Relaxed surfaces of YMnCoSi2 (P4/nmm)

Miller indices refer to the conventional cell with roughly a = 3.9 Å, c = 10.1 Å. A slab's termination, or an adsorbate's site, needn't be the most stable one. Unless it was free, the lattice is the bulk crystal's, which may come from another functional.

A (001) slab (4 Co, 4 Mn, 8 Si and 4 Y atoms), relaxed in r2SCAN with the first 10 atoms held:
20
Lattice="3.9052 0 0 0 3.9052 0 0 0 34.4116" pbc="T T F"
Si 0.976 0.976 12.41
Mn 2.929 0.976 13.892
Mn 0.976 2.929 13.892
Si 2.929 2.929 15.375
Y 0.976 0.976 16.583
Si 2.929 2.929 17.828
Co 2.929 0.976 18.981
Co 0.976 2.929 18.981
Si 0.976 0.976 20.134
Y 2.929 2.929 21.379
Si 2.929 2.929 7.81
Co 2.929 0.976 8.853
Co 0.976 2.929 8.853
Si 0.976 0.976 9.951
Y 2.929 2.929 11.237
Si 0.976 0.976 22.598
Mn 2.929 0.976 24.069
Mn 0.976 2.929 24.069
Si 2.929 2.929 25.615
Y 0.976 0.976 26.485

A (103) slab (8 Co, 8 Mn, 16 Si and 8 Y atoms), relaxed in r2SCAN:
40
Lattice="3.9052 0 0 0 15.5194 0 0 0 24.2641" pbc="T T F"
Mn 2.929 14.737 7.636
Si 2.929 12.279 7.713
Co 0.976 6.956 7.877
Si 0.976 4.776 8.186
Y 0.976 10.159 8.259
Y 2.929 2.598 8.526
Si 2.929 7.845 8.496
Si 0.976 0.352 8.629
Mn 0.976 13.338 8.843
Co 2.929 5.565 8.992
Mn 2.929 11.891 10.169
Co 0.976 4.062 10.299
Si 2.929 9.442 10.366
Si 0.976 1.82 10.609
Y 0.976 7.129 10.759
Y 2.929 15.082 10.917
Si 2.929 4.817 11.128
Si 0.976 12.817 11.304
Co 2.929 2.587 11.501
Mn 0.976 10.375 11.505
Co 0.976 1.14 12.763
Mn 2.929 8.871 12.759
Si 2.929 6.43 12.96
Si 0.976 14.43 13.136
Y 0.976 4.165 13.348
Y 2.929 12.117 13.505
Si 2.929 1.907 13.655
Si 0.976 9.804 13.898
Co 2.929 15.185 13.965
Mn 0.976 7.355 14.095
Co 0.976 13.682 15.272
Mn 2.929 5.909 15.421
Si 2.929 3.375 15.636
Y 0.976 1.129 15.738
Si 0.976 11.402 15.768
Y 2.929 9.087 16.005
Si 2.929 14.47 16.078
Co 2.929 12.291 16.387
Mn 0.976 4.51 16.628
Si 0.976 6.968 16.551

A (104) slab (10 Co, 10 Mn, 20 Si and 10 Y atoms, net moment 0.1 μB), relaxed in r2SCAN with the first 18 atoms held:
50
Lattice="3.9052 0 0 0 18.6442 0 0 0 26.1357" pbc="T T F"
Mn 0.976 3.103 11.914
Co 0.976 12.425 11.914
Y 2.929 7.844 12.037
Si 0.976 10.159 12.014
Si 0.976 5.548 12.09
Si 2.929 17.666 12.804
Si 2.929 13.054 12.88
Y 0.976 15.37 12.857
Mn 2.929 1.467 12.98
Co 2.929 10.789 12.98
Co 0.976 9.153 14.046
Mn 0.976 18.475 14.046
Si 0.976 6.887 14.146
Si 0.976 2.276 14.222
Y 2.929 4.572 14.169
Si 2.929 14.394 14.936
Si 2.929 9.782 15.012
Y 0.976 12.098 14.989
Co 0.976 0.24 7.857
Si 0.976 16.712 7.967
Si 2.929 5.524 8.457
Si 2.929 1.033 8.57
Y 0.976 3.349 8.683
Mn 2.929 7.966 8.722
Co 2.929 17.359 8.803
Mn 0.976 6.413 9.727
Si 0.976 8.949 9.859
Si 0.976 13.432 9.883
Co 0.976 15.666 9.873
Y 2.929 11.191 10.022
Y 0.976 0.028 10.718
Si 2.929 2.348 10.666
Mn 2.929 4.797 10.831
Si 2.929 16.296 10.763
Co 2.929 14.044 10.852
Co 2.929 7.53 15.055
Mn 2.929 16.846 15.123
Y 2.929 1.281 16.161
Co 0.976 5.871 16.157
Mn 0.976 15.173 16.183
Si 0.976 3.546 16.321
Si 0.976 17.676 16.441
Y 0.976 8.746 16.984
Co 2.929 4.341 17.055
Si 2.929 6.546 17.063
Si 2.929 10.985 17.159
Mn 2.929 13.5 17.285
Y 2.929 16.439 18.23
Mn 0.976 11.945 18.293
Si 0.976 14.383 18.571
